Relaxed surfaces of Al10Ge2O19 (Cmc21)

Miller indices refer to the conventional cell with roughly a = 5.9 Å, b = 30.9 Å, c = 7.8 Å. A slab's termination, or an adsorbate's site, needn't be the most stable one. Unless it was free, the lattice is the bulk crystal's, which may come from another functional.

A (110) slab with H added as an adsorbate (40 Al, 8 Ge, 1 H and 76 O atoms), relaxed in r2SCAN with the first 85 atoms held:
125
Lattice="7.7544 0 0 0 15.5315 0 0 0 25.18" pbc="T T F"
O 4.271 5.182 5.187
O 1.85 3.888 5.629
O 5.121 9.935 5.625
Al 3.512 3.818 5.847
O 0.024 12.068 6.015
Al 6.451 10.934 6.251
O 4.061 14.244 6.335
O 6.589 4.678 6.407
Al 5.229 5.802 6.429
Al 0.627 4.746 6.454
O 1.073 0.281 6.595
O 5.929 7.421 6.739
O 0.943 6.47 6.776
O 4.58 2.845 6.916
O 3.168 8.039 6.941
Ge 4.682 8.824 6.877
Al 2.589 15.007 6.851
Al 7.622 7.919 7.157
O 7.156 9.646 7.279
Al 6.397 3.223 7.515
Ge 0.295 12.933 7.506
O 5.631 11.839 7.561
Al 5.038 13.556 7.577
O 6.785 14.209 7.675
O 0.42 3.58 7.818
Al 7.695 0.274 7.921
O 4.057 5.709 7.888
O 1.87 13.613 7.852
O 6.386 1.504 8.061
Al 2.395 6.881 8.107
O 3.23 0.393 8.273
Al 4.327 1.725 8.459
O 0.886 7.947 8.577
O 4.843 9.506 8.564
O 3.063 3.212 8.94
Al 6.313 10.704 8.872
O 0.138 11.776 8.903
O 5.813 3.911 9.144
Al 1.391 3.803 9.212
Ge 4.166 4.564 9.242
O 4.255 13.689 9.171
O 1.928 5.51 9.379
Al 2.573 14.648 9.489
O 0.791 15.504 9.506
O 3.014 7.692 9.797
Al 3.776 9.265 9.943
Ge 0.946 8.775 10.076
O 4.852 1.758 10.178
O 7.152 9.579 10.158
O 2.15 10.145 10.176
O 5.499 11.39 10.397
Al 1.144 11.741 10.356
Al 6.411 2.636 10.548
O 0.365 3.369 10.538
O 2.016 13.177 10.606
Al 5.149 13.167 10.582
O 4.099 5.325 10.835
O 6.632 13.935 10.861
Al 2.429 6.322 10.991
Al 7.69 15.265 11.083
O 3.111 15.374 11.09
O 0.914 7.513 11.295
O 4.792 9.126 11.385
O 6.988 1.265 11.59
Al 3.813 1.374 11.597
Al 6.306 10.317 11.689
O 2.755 2.705 11.819
O 0.222 11.315 11.845
Al 1.271 3.472 12.098
O 5.893 3.462 12.074
O 4.242 13.27 12.142
Al 2.533 14.004 12.131
Al 5.021 4.898 12.324
O 1.622 5.249 12.282
O 6.028 6.494 12.504
O 3.275 7.06 12.522
O 0.975 14.881 12.502
Ge 4.824 7.864 12.604
Al 7.653 7.374 12.737
O 6.892 8.947 12.883
O 4.668 1.136 13.174
Al 6.45 1.991 13.191
O 5.806 11.13 13.301
Ge 0.289 12.075 13.438
O 0.378 2.95 13.509
O 1.933 12.757 13.541
Al 5.255 12.819 13.465
O 6.924 13.438 13.741
O 4.037 4.857 13.791
Al 2.435 5.972 13.811
O 0.95 7.12 14.13
O 4.751 8.706 14.109
Al 0.398 14.867 14.197
O 7.086 0.703 14.422
Al 6.261 9.758 14.571
O 2.52 15.146 14.637
Al 3.75 0.863 14.663
O 0.173 10.961 14.818
O 5.668 2.899 14.919
O 4.294 13.094 14.868
O 2.932 2.42 15.066
Al 1.191 3.109 15.095
O 1.802 4.793 15.128
Ge 4.153 3.769 15.217
Al 2.507 13.416 15.165
O 3.274 6.996 15.398
Al 3.745 8.734 15.539
Al 6.567 1.644 15.832
Ge 0.782 7.827 15.818
O 7.021 8.617 15.756
O 0.694 13.826 15.759
O 4.829 10.211 15.909
O 2.053 9.23 15.974
O 4.982 0.671 16.095
Al 4.504 11.921 16.239
Al 1.347 10.843 16.276
O 2.706 11.994 16.299
O 0.243 2.411 16.363
Al 2.572 5.743 16.461
H 5.036 15.306 16.467
O 3.896 4.593 16.731
Al 7.38 12.845 16.825
O 5.7 12.895 17.037
O 1.222 6.7 17.072
O 0.366 11.484 17.501

A (110) slab (40 Al, 8 Ge and 76 O atoms), relaxed in HSE06+D4 with the first 85 atoms held:
124
Lattice="7.7544 0 0 0 15.5315 0 0 0 25.18" pbc="T T F"
O 4.271 5.182 5.187
O 1.85 3.888 5.629
O 5.121 9.935 5.625
Al 3.512 3.818 5.847
O 0.024 12.068 6.015
Al 6.451 10.934 6.251
O 4.061 14.244 6.335
O 6.589 4.678 6.407
Al 5.229 5.802 6.429
Al 0.627 4.746 6.454
O 1.073 0.281 6.595
O 5.929 7.421 6.739
O 0.943 6.47 6.776
O 4.58 2.845 6.916
O 3.168 8.039 6.941
Ge 4.682 8.824 6.877
Al 2.589 15.007 6.851
Al 7.622 7.919 7.157
O 7.156 9.646 7.279
Al 6.397 3.223 7.515
Ge 0.295 12.933 7.506
O 5.631 11.839 7.561
Al 5.038 13.556 7.577
O 6.785 14.209 7.675
O 0.42 3.58 7.818
Al 7.695 0.274 7.921
O 4.057 5.709 7.888
O 1.87 13.613 7.852
O 6.386 1.504 8.061
Al 2.395 6.881 8.107
O 3.23 0.393 8.273
Al 4.327 1.725 8.459
O 0.886 7.947 8.577
O 4.843 9.506 8.564
O 3.063 3.212 8.94
Al 6.313 10.704 8.872
O 0.138 11.776 8.903
O 5.813 3.911 9.144
Al 1.391 3.803 9.212
Ge 4.166 4.564 9.242
O 4.255 13.689 9.171
O 1.928 5.51 9.379
Al 2.573 14.648 9.489
O 0.791 15.504 9.506
O 3.014 7.692 9.797
Al 3.776 9.265 9.943
Ge 0.946 8.775 10.076
O 4.852 1.758 10.178
O 7.152 9.579 10.158
O 2.15 10.145 10.176
O 5.499 11.39 10.397
Al 1.144 11.741 10.356
Al 6.411 2.636 10.548
O 0.365 3.369 10.538
O 2.016 13.177 10.606
Al 5.149 13.167 10.582
O 4.099 5.325 10.835
O 6.632 13.935 10.861
Al 2.429 6.322 10.991
Al 7.69 15.265 11.083
O 3.111 15.374 11.09
O 0.914 7.513 11.295
O 4.792 9.126 11.385
O 6.988 1.265 11.59
Al 3.813 1.374 11.597
Al 6.306 10.317 11.689
O 2.755 2.705 11.819
O 0.222 11.315 11.845
Al 1.271 3.472 12.098
O 5.893 3.462 12.074
O 4.242 13.27 12.142
Al 2.533 14.004 12.131
Al 5.021 4.898 12.324
O 1.622 5.249 12.282
O 6.028 6.494 12.504
O 3.275 7.06 12.522
O 0.975 14.881 12.502
Ge 4.824 7.864 12.604
Al 7.653 7.374 12.737
O 6.892 8.947 12.883
O 4.668 1.136 13.174
Al 6.45 1.991 13.191
O 5.806 11.13 13.301
Ge 0.289 12.075 13.438
O 0.378 2.95 13.509
O 1.933 12.725 13.517
Al 5.274 12.836 13.454
O 6.94 13.421 13.728
O 4.016 4.862 13.767
Al 2.436 5.934 13.792
O 0.964 7.128 14.105
O 4.767 8.692 14.094
Al 0.447 14.91 14.207
O 7.108 0.711 14.396
Al 6.269 9.754 14.56
O 2.523 15.13 14.596
Al 3.821 0.834 14.747
O 5.742 3.022 14.812
O 0.18 10.936 14.782
O 4.296 13.059 14.837
O 2.911 2.433 14.991
Al 1.163 3.083 15.091
O 1.76 4.798 15.1
Al 2.526 13.414 15.132
Ge 4.17 3.705 15.154
O 3.277 6.997 15.374
Al 3.74 8.72 15.498
O 7.052 8.605 15.715
O 0.714 13.791 15.729
Al 6.466 1.633 15.809
Ge 0.807 7.818 15.778
O 2.049 9.217 15.901
O 4.813 10.161 15.883
O 4.953 0.83 16.068
Al 1.362 10.835 16.222
Al 4.505 11.886 16.186
O 2.717 11.956 16.232
O 0.181 2.395 16.325
Al 2.579 5.71 16.401
O 3.902 4.578 16.637
Al 7.405 12.811 16.789
O 1.254 6.709 17.025
O 5.747 12.731 16.987
O 0.418 11.464 17.466

A (110) slab with H added as an adsorbate (40 Al, 8 Ge, 1 H and 76 O atoms), relaxed in HSE06+D4 with the first 85 atoms held:
125
Lattice="7.7544 0 0 0 15.5315 0 0 0 25.18" pbc="T T F"
O 4.271 5.182 5.187
O 1.85 3.888 5.629
O 5.121 9.935 5.625
Al 3.512 3.818 5.847
O 0.024 12.068 6.015
Al 6.451 10.934 6.251
O 4.061 14.244 6.335
O 6.589 4.678 6.407
Al 5.229 5.802 6.429
Al 0.627 4.746 6.454
O 1.073 0.281 6.595
O 5.929 7.421 6.739
O 0.943 6.47 6.776
O 4.58 2.845 6.916
O 3.168 8.039 6.941
Ge 4.682 8.824 6.877
Al 2.589 15.007 6.851
Al 7.622 7.919 7.157
O 7.156 9.646 7.279
Al 6.397 3.223 7.515
Ge 0.295 12.933 7.506
O 5.631 11.839 7.561
Al 5.038 13.556 7.577
O 6.785 14.209 7.675
O 0.42 3.58 7.818
Al 7.695 0.274 7.921
O 4.057 5.709 7.888
O 1.87 13.613 7.852
O 6.386 1.504 8.061
Al 2.395 6.881 8.107
O 3.23 0.393 8.273
Al 4.327 1.725 8.459
O 0.886 7.947 8.577
O 4.843 9.506 8.564
O 3.063 3.212 8.94
Al 6.313 10.704 8.872
O 0.138 11.776 8.903
O 5.813 3.911 9.144
Al 1.391 3.803 9.212
Ge 4.166 4.564 9.242
O 4.255 13.689 9.171
O 1.928 5.51 9.379
Al 2.573 14.648 9.489
O 0.791 15.504 9.506
O 3.014 7.692 9.797
Al 3.776 9.265 9.943
Ge 0.946 8.775 10.076
O 4.852 1.758 10.178
O 7.152 9.579 10.158
O 2.15 10.145 10.176
O 5.499 11.39 10.397
Al 1.144 11.741 10.356
Al 6.411 2.636 10.548
O 0.365 3.369 10.538
O 2.016 13.177 10.606
Al 5.149 13.167 10.582
O 4.099 5.325 10.835
O 6.632 13.935 10.861
Al 2.429 6.322 10.991
Al 7.69 15.265 11.083
O 3.111 15.374 11.09
O 0.914 7.513 11.295
O 4.792 9.126 11.385
O 6.988 1.265 11.59
Al 3.813 1.374 11.597
Al 6.306 10.317 11.689
O 2.755 2.705 11.819
O 0.222 11.315 11.845
Al 1.271 3.472 12.098
O 5.893 3.462 12.074
O 4.242 13.27 12.142
Al 2.533 14.004 12.131
Al 5.021 4.898 12.324
O 1.622 5.249 12.282
O 6.028 6.494 12.504
O 3.275 7.06 12.522
O 0.975 14.881 12.502
Ge 4.824 7.864 12.604
Al 7.653 7.374 12.737
O 6.892 8.947 12.883
O 4.668 1.136 13.174
Al 6.45 1.991 13.191
O 5.806 11.13 13.301
Ge 0.289 12.075 13.438
O 0.378 2.95 13.509
O 1.928 12.755 13.524
Al 5.26 12.816 13.451
O 6.924 13.431 13.727
O 4.039 4.852 13.781
Al 2.435 5.972 13.797
O 0.946 7.111 14.12
O 4.753 8.706 14.1
Al 0.392 14.86 14.181
O 7.087 0.697 14.411
Al 6.255 9.756 14.561
O 2.532 15.143 14.619
Al 3.753 0.859 14.654
O 0.177 10.97 14.809
O 4.295 13.099 14.845
O 5.666 2.896 14.907
O 2.937 2.419 15.053
Al 1.192 3.107 15.084
O 1.811 4.785 15.111
Al 2.511 13.415 15.135
Ge 4.151 3.764 15.194
O 3.272 6.994 15.365
Al 3.747 8.731 15.522
O 7.028 8.619 15.73
O 0.699 13.823 15.727
Al 6.569 1.642 15.811
Ge 0.785 7.83 15.792
O 2.051 9.226 15.932
O 4.83 10.21 15.889
O 4.992 0.662 16.08
Al 1.361 10.84 16.247
Al 4.51 11.921 16.203
O 0.241 2.404 16.343
O 2.712 11.992 16.261
Al 2.582 5.746 16.432
H 5.063 15.292 16.429
O 3.905 4.597 16.696
Al 7.39 12.825 16.777
O 1.234 6.703 17.037
O 5.716 12.895 16.983
O 0.384 11.482 17.471

A (110) slab with OH added as an adsorbate (40 Al, 8 Ge, 1 H and 77 O atoms, net moment 0.7 μB), relaxed in r2SCAN with the first 62 atoms held:
126
Lattice="7.7544 0 0 0 15.5315 0 0 0 25.18" pbc="T T F"
O 4.271 5.182 5.188
O 1.85 3.888 5.63
O 5.121 9.935 5.625
Al 3.512 3.817 5.847
O 0.024 12.068 6.014
Al 6.45 10.934 6.251
O 4.061 14.244 6.335
O 6.589 4.677 6.407
Al 5.229 5.802 6.429
Al 0.627 4.745 6.454
O 1.072 0.281 6.595
O 5.93 7.421 6.739
O 0.943 6.47 6.776
O 4.58 2.845 6.916
O 3.168 8.038 6.941
Ge 4.682 8.824 6.877
Al 2.588 15.007 6.851
Al 7.622 7.919 7.157
O 7.156 9.645 7.279
Al 6.397 3.223 7.516
Ge 0.295 12.933 7.505
O 5.631 11.839 7.561
Al 5.038 13.556 7.577
O 6.785 14.208 7.675
O 0.42 3.579 7.818
Al 7.695 0.274 7.921
O 4.057 5.708 7.888
O 1.87 13.613 7.852
O 6.386 1.504 8.061
Al 2.395 6.881 8.107
O 3.229 0.393 8.273
Al 4.328 1.724 8.459
O 0.886 7.947 8.577
O 4.843 9.506 8.564
O 3.063 3.212 8.94
Al 6.312 10.704 8.871
O 0.138 11.776 8.903
O 5.814 3.911 9.145
Al 1.391 3.803 9.212
Ge 4.166 4.564 9.243
O 4.255 13.689 9.171
O 1.928 5.51 9.379
Al 2.572 14.648 9.489
O 0.791 15.504 9.506
O 3.015 7.692 9.797
Al 3.776 9.265 9.944
Ge 0.946 8.775 10.076
O 4.852 1.758 10.178
O 7.152 9.579 10.158
O 2.15 10.145 10.176
O 5.499 11.39 10.397
Al 1.144 11.742 10.355
Al 6.411 2.635 10.549
O 0.365 3.368 10.538
O 2.016 13.177 10.606
Al 5.149 13.167 10.582
O 4.099 5.324 10.835
O 6.633 13.934 10.861
Al 2.429 6.322 10.991
Al 7.69 15.265 11.083
O 3.111 15.375 11.089
O 0.914 7.513 11.295
O 4.771 9.15 11.429
O 6.985 1.269 11.602
Al 3.821 1.357 11.591
Al 6.31 10.317 11.708
O 0.223 11.346 11.836
O 2.717 2.637 11.85
Al 1.259 3.473 12.112
O 5.909 3.482 12.066
O 4.249 13.288 12.142
Al 2.531 14 12.138
Al 5.067 4.949 12.298
O 1.643 5.215 12.259
O 5.998 6.558 12.453
O 3.227 7.084 12.482
O 0.979 14.907 12.496
Al 7.611 7.421 12.721
Ge 4.744 7.888 12.666
O 6.963 9.027 12.897
O 4.688 1.127 13.156
Al 6.437 2.032 13.195
O 5.843 11.17 13.307
Ge 0.276 12.084 13.435
O 0.375 2.955 13.548
O 1.931 12.752 13.524
Al 5.281 12.857 13.47
O 4.042 4.868 13.705
O 6.951 13.47 13.736
Al 2.392 5.931 13.82
O 0.819 6.994 14.101
O 4.885 8.613 14.211
Al 0.458 14.907 14.216
O 7.104 0.729 14.431
Al 6.33 9.759 14.623
O 2.527 15.138 14.59
Al 3.817 0.836 14.72
O 5.671 2.985 14.829
O 0.19 11.013 14.838
O 4.319 13.102 14.867
O 2.938 2.394 15.067
Al 1.206 3.124 15.142
Ge 4.092 3.8 15.148
O 3.121 7.03 15.079
O 1.955 4.73 15.153
Al 2.535 13.413 15.157
Ge 0.936 7.791 15.747
Al 3.895 8.606 15.729
Al 6.463 1.68 15.822
O 7.214 8.678 15.776
O 0.738 13.823 15.758
O 2.153 9.228 15.891
O 4.935 10.21 15.899
O 4.982 0.757 16.066
Al 1.411 10.786 16.248
Al 4.547 11.896 16.208
O 2.746 11.966 16.262
O 0.187 2.401 16.351
O 4.115 4.697 16.632
Al 2.976 6.056 16.554
Al 7.45 12.798 16.789
O 1.372 6.709 17.022
O 5.788 12.765 17.022
O 4.083 7.539 17.2
O 0.478 11.47 17.503
H 4.782 7.563 17.853

A (110) slab with OH added as an adsorbate (40 Al, 8 Ge, 1 H and 77 O atoms, net moment 1 μB), relaxed in HSE06+D4 with the first 62 atoms held:
126
Lattice="7.7544 0 0 0 15.5315 0 0 0 25.18" pbc="T T F"
O 4.271 5.182 5.188
O 1.85 3.888 5.63
O 5.121 9.935 5.625
Al 3.512 3.817 5.847
O 0.024 12.068 6.014
Al 6.45 10.934 6.251
O 4.061 14.244 6.335
O 6.589 4.677 6.407
Al 5.229 5.802 6.429
Al 0.627 4.745 6.454
O 1.072 0.281 6.595
O 5.93 7.421 6.739
O 0.943 6.47 6.776
O 4.58 2.845 6.916
O 3.168 8.038 6.941
Ge 4.682 8.824 6.877
Al 2.588 15.007 6.851
Al 7.622 7.919 7.157
O 7.156 9.645 7.279
Al 6.397 3.223 7.516
Ge 0.295 12.933 7.505
O 5.631 11.839 7.561
Al 5.038 13.556 7.577
O 6.785 14.208 7.675
O 0.42 3.579 7.818
Al 7.695 0.274 7.921
O 4.057 5.708 7.888
O 1.87 13.613 7.852
O 6.386 1.504 8.061
Al 2.395 6.881 8.107
O 3.229 0.393 8.273
Al 4.328 1.724 8.459
O 0.886 7.947 8.577
O 4.843 9.506 8.564
O 3.063 3.212 8.94
Al 6.312 10.704 8.871
O 0.138 11.776 8.903
O 5.814 3.911 9.145
Al 1.391 3.803 9.212
Ge 4.166 4.564 9.243
O 4.255 13.689 9.171
O 1.928 5.51 9.379
Al 2.572 14.648 9.489
O 0.791 15.504 9.506
O 3.015 7.692 9.797
Al 3.776 9.265 9.944
Ge 0.946 8.775 10.076
O 4.852 1.758 10.178
O 7.152 9.579 10.158
O 2.15 10.145 10.176
O 5.499 11.39 10.397
Al 1.144 11.742 10.355
Al 6.411 2.635 10.549
O 0.365 3.368 10.538
O 2.016 13.177 10.606
Al 5.149 13.167 10.582
O 4.099 5.324 10.835
O 6.633 13.934 10.861
Al 2.429 6.322 10.991
Al 7.69 15.265 11.083
O 3.111 15.375 11.089
O 0.914 7.513 11.295
O 4.781 9.146 11.416
O 6.982 1.267 11.593
Al 3.796 1.372 11.556
Al 6.316 10.314 11.687
O 0.226 11.336 11.821
O 2.711 2.635 11.883
Al 1.258 3.466 12.108
O 5.915 3.483 12.06
O 4.237 13.281 12.124
Al 2.523 14.007 12.127
O 1.652 5.212 12.246
Al 5.092 4.958 12.274
O 6.014 6.568 12.424
O 3.232 7.099 12.468
O 0.965 14.918 12.508
Ge 4.758 7.881 12.636
Al 7.626 7.418 12.716
O 6.987 9.026 12.881
O 4.694 1.129 13.105
Al 6.409 2.026 13.154
O 5.859 11.161 13.279
Ge 0.276 12.073 13.407
Al 5.276 12.835 13.426
O 0.36 2.91 13.537
O 1.921 12.747 13.488
O 4.097 4.921 13.686
O 6.939 13.448 13.708
Al 2.429 5.936 13.784
O 0.842 6.967 14.087
O 4.914 8.609 14.174
Al 0.371 14.865 14.192
O 7.011 0.698 14.449
Al 3.796 0.846 14.596
Al 6.363 9.753 14.585
O 2.568 15.126 14.554
O 5.588 2.989 14.838
O 0.199 11.008 14.804
O 4.323 13.104 14.815
O 2.062 4.636 15.025
O 2.966 2.341 15.117
Al 1.235 3.083 15.094
Ge 3.996 3.863 15.126
O 3.141 7.048 15.062
Al 2.541 13.408 15.099
Ge 0.976 7.791 15.707
Al 3.913 8.666 15.658
O 7.243 8.655 15.73
O 0.735 13.818 15.708
Al 6.523 1.804 15.769
O 2.168 9.243 15.83
O 4.957 10.231 15.839
O 5.096 0.643 15.957
Al 1.428 10.8 16.209
Al 4.563 11.916 16.154
O 2.764 11.972 16.206
O 0.221 2.459 16.341
O 4.114 4.747 16.624
Al 3.098 6.182 16.599
Al 7.452 12.77 16.742
O 1.443 6.72 16.988
O 5.792 12.795 16.96
O 4.156 7.64 17.16
O 0.486 11.459 17.453
H 4.906 7.689 17.75

A (110) slab (40 Al, 8 Ge and 76 O atoms), relaxed in HSE06+D4 with the first 62 atoms held:
124
Lattice="7.7544 0 0 0 15.5315 0 0 0 25.18" pbc="T T F"
O 4.271 5.182 5.188
O 1.85 3.888 5.63
O 5.121 9.935 5.625
Al 3.512 3.817 5.847
O 0.024 12.068 6.014
Al 6.45 10.934 6.251
O 4.061 14.244 6.335
O 6.589 4.677 6.407
Al 5.229 5.802 6.429
Al 0.627 4.745 6.454
O 1.072 0.281 6.595
O 5.93 7.421 6.739
O 0.943 6.47 6.776
O 4.58 2.845 6.916
O 3.168 8.038 6.941
Ge 4.682 8.824 6.877
Al 2.588 15.007 6.851
Al 7.622 7.919 7.157
O 7.156 9.645 7.279
Al 6.397 3.223 7.516
Ge 0.295 12.933 7.505
O 5.631 11.839 7.561
Al 5.038 13.556 7.577
O 6.785 14.208 7.675
O 0.42 3.579 7.818
Al 7.695 0.274 7.921
O 4.057 5.708 7.888
O 1.87 13.613 7.852
O 6.386 1.504 8.061
Al 2.395 6.881 8.107
O 3.229 0.393 8.273
Al 4.328 1.724 8.459
O 0.886 7.947 8.577
O 4.843 9.506 8.564
O 3.063 3.212 8.94
Al 6.312 10.704 8.871
O 0.138 11.776 8.903
O 5.814 3.911 9.145
Al 1.391 3.803 9.212
Ge 4.166 4.564 9.243
O 4.255 13.689 9.171
O 1.928 5.51 9.379
Al 2.572 14.648 9.489
O 0.791 15.504 9.506
O 3.015 7.692 9.797
Al 3.776 9.265 9.944
Ge 0.946 8.775 10.076
O 4.852 1.758 10.178
O 7.152 9.579 10.158
O 2.15 10.145 10.176
O 5.499 11.39 10.397
Al 1.144 11.742 10.355
Al 6.411 2.635 10.549
O 0.365 3.368 10.538
O 2.016 13.177 10.606
Al 5.149 13.167 10.582
O 4.099 5.324 10.835
O 6.633 13.934 10.861
Al 2.429 6.322 10.991
Al 7.69 15.265 11.083
O 3.111 15.375 11.089
O 0.914 7.513 11.295
O 4.795 9.12 11.372
O 6.987 1.264 11.577
Al 3.811 1.375 11.586
Al 6.307 10.318 11.677
O 2.754 2.699 11.806
O 0.221 11.315 11.832
Al 1.277 3.468 12.085
O 5.895 3.464 12.063
O 4.242 13.273 12.128
Al 2.536 14.007 12.122
Al 5.027 4.897 12.309
O 1.631 5.241 12.264
O 6.023 6.503 12.48
O 3.269 7.063 12.505
O 0.976 14.88 12.488
Ge 4.815 7.855 12.576
Al 7.644 7.382 12.72
O 6.9 8.956 12.864
O 4.673 1.137 13.15
Al 6.449 1.989 13.17
O 5.804 11.129 13.281
Ge 0.296 12.082 13.412
Al 5.276 12.836 13.439
O 0.378 2.946 13.485
O 1.94 12.726 13.501
O 4.018 4.864 13.75
O 6.943 13.421 13.713
Al 2.434 5.931 13.779
O 0.956 7.12 14.087
O 4.776 8.678 14.071
Al 0.447 14.911 14.194
O 7.108 0.71 14.378
Al 6.272 9.756 14.537
O 2.524 15.13 14.576
Al 3.822 0.833 14.725
O 5.743 3.023 14.794
O 0.181 10.943 14.759
O 4.302 13.062 14.824
O 2.911 2.431 14.969
Al 1.162 3.079 15.07
Ge 4.17 3.704 15.135
O 1.757 4.794 15.083
Al 2.53 13.416 15.117
O 3.273 6.994 15.352
Al 3.743 8.717 15.472
O 7.057 8.609 15.696
O 0.714 13.792 15.716
Al 6.465 1.632 15.79
Ge 0.809 7.818 15.756
O 2.053 9.216 15.873
O 4.815 10.16 15.856
O 4.952 0.829 16.048
Al 1.363 10.833 16.195
Al 4.507 11.884 16.169
O 2.719 11.956 16.213
O 0.182 2.392 16.306
Al 2.576 5.707 16.383
O 3.9 4.576 16.618
Al 7.403 12.802 16.766
O 1.253 6.71 17.005
O 5.746 12.725 16.979
O 0.418 11.456 17.441

A (021) slab (40 Al, 8 Ge and 76 O atoms), relaxed in r2SCAN with the first 57 atoms held:
124
Lattice="5.866 0 0 -2.933 17.1101 0 0 0 28.6558" pbc="T T F"
O 0 2.083 11.287
Al 0 14.487 11.301
O 0 16.343 11.423
Al 0 4.882 11.834
O 2.933 6.507 11.927
Al 0 10.807 11.864
O 0 6.565 12.013
Al 1.426 7.88 11.983
Al 4.44 7.88 11.983
O 2.933 9.016 11.978
O 0 9.065 12.01
Al 2.933 10.726 12.025
Al 2.933 0.698 12.514
O -1.461 11.349 12.686
O 1.461 11.349 12.686
O 2.933 13.605 12.668
O 0 13.64 12.766
Ge 0 2.067 13.06
O 1.488 1.163 13.41
O 4.378 1.163 13.41
O 0 3.888 13.406
Al -1.426 12.841 13.81
Al 1.426 12.841 13.81
O 1.485 7.8 13.872
O 4.381 7.8 13.872
O 2.933 12.168 14.725
Al 2.933 7.946 14.787
Al 0 7.958 14.791
O 0 12.164 14.784
O -1.485 14.415 14.859
O 1.485 14.415 14.859
O 0 16.815 15.009
O 0 2.129 15.187
Al 0 3.906 15.232
Al 1.483 0.826 15.325
Al 4.383 0.826 15.325
O 2.933 16.816 15.262
Al 0 15.064 15.528
Al 2.933 15.068 15.516
O 2.933 2.099 15.629
O 0 9.339 15.77
O 0 6.508 15.9
O 2.933 9.335 15.979
O 1.445 4.356 16.137
O 4.421 4.356 16.137
O 2.933 6.711 16.05
Al 0 11.02 16.105
Al 2.933 11.198 16.134
Ge 2.933 3.541 16.66
Al 1.45 6.102 16.992
Al 4.416 6.102 16.992
O -1.461 11.365 17.028
O 1.461 11.365 17.028
O 1.435 0.671 17.237
O 4.431 0.671 17.237
O 0 15.041 17.22
O 2.933 15.212 17.341
O 1.468 4.317 6.949
O 4.398 4.317 6.949
Al 2.933 4.367 7.749
Al 0 4.358 7.785
O -1.469 10.739 8.073
O 1.469 10.739 8.073
O 0 13.317 8.087
O 2.933 15.61 8.164
O 2.933 13.241 8.282
Al 2.933 11.428 8.543
Al -1.458 14.319 8.503
Al 1.458 14.319 8.503
Al 0 0.134 8.621
Al 0 11.431 8.625
O 0 15.672 8.687
O 0 2.957 9.001
O 0 5.671 8.958
O 2.933 5.836 9.07
O 1.452 0.797 9.219
O 4.414 0.797 9.219
O 2.933 3.219 9.16
Al 2.933 7.617 9.18
Al 0 7.177 9.588
Ge 0 17.106 9.766
O 1.464 7.945 10.027
O 4.402 7.945 10.027
Al 1.442 2.605 10.066
Al 4.424 2.605 10.066
O 0 11.604 10.345
O -1.523 14.279 10.344
O 1.523 14.279 10.344
O 2.933 11.683 10.43
Ge 2.933 5.198 10.755
O 2.933 1.681 11.02
Ge 2.933 13.355 10.98
O 1.492 4.229 11.099
O 4.374 4.229 11.099
Ge 2.933 8.72 17.705
O 2.933 5.278 17.934
Ge 2.933 16.958 17.889
O 1.467 7.805 17.977
O 4.399 7.805 17.977
O 0 5.577 18.087
Al 2.933 0.966 18.259
O 2.933 2.795 18.311
Al -1.419 11.359 18.819
Al 1.419 11.359 18.819
Al 0 14.346 18.814
O 2.933 10.068 18.851
Al 0 8.281 18.974
O 0 12.532 19.011
Al 2.933 14.246 19.024
O 0 10.078 19.11
O 2.933 12.467 19.079
Al 2.933 4.333 19.463
O 0 0.044 19.571
O 2.933 0.121 19.734
O -1.449 14.823 19.678
O 1.449 14.823 19.678
Ge 0 5.45 19.888
O 1.445 4.582 20.277
O 4.421 4.582 20.277
O 0 7.161 20.293
Al -1.419 16.299 20.848
Al 1.419 16.299 20.848
O 2.933 16.22 21.724
O 0 16.057 21.833
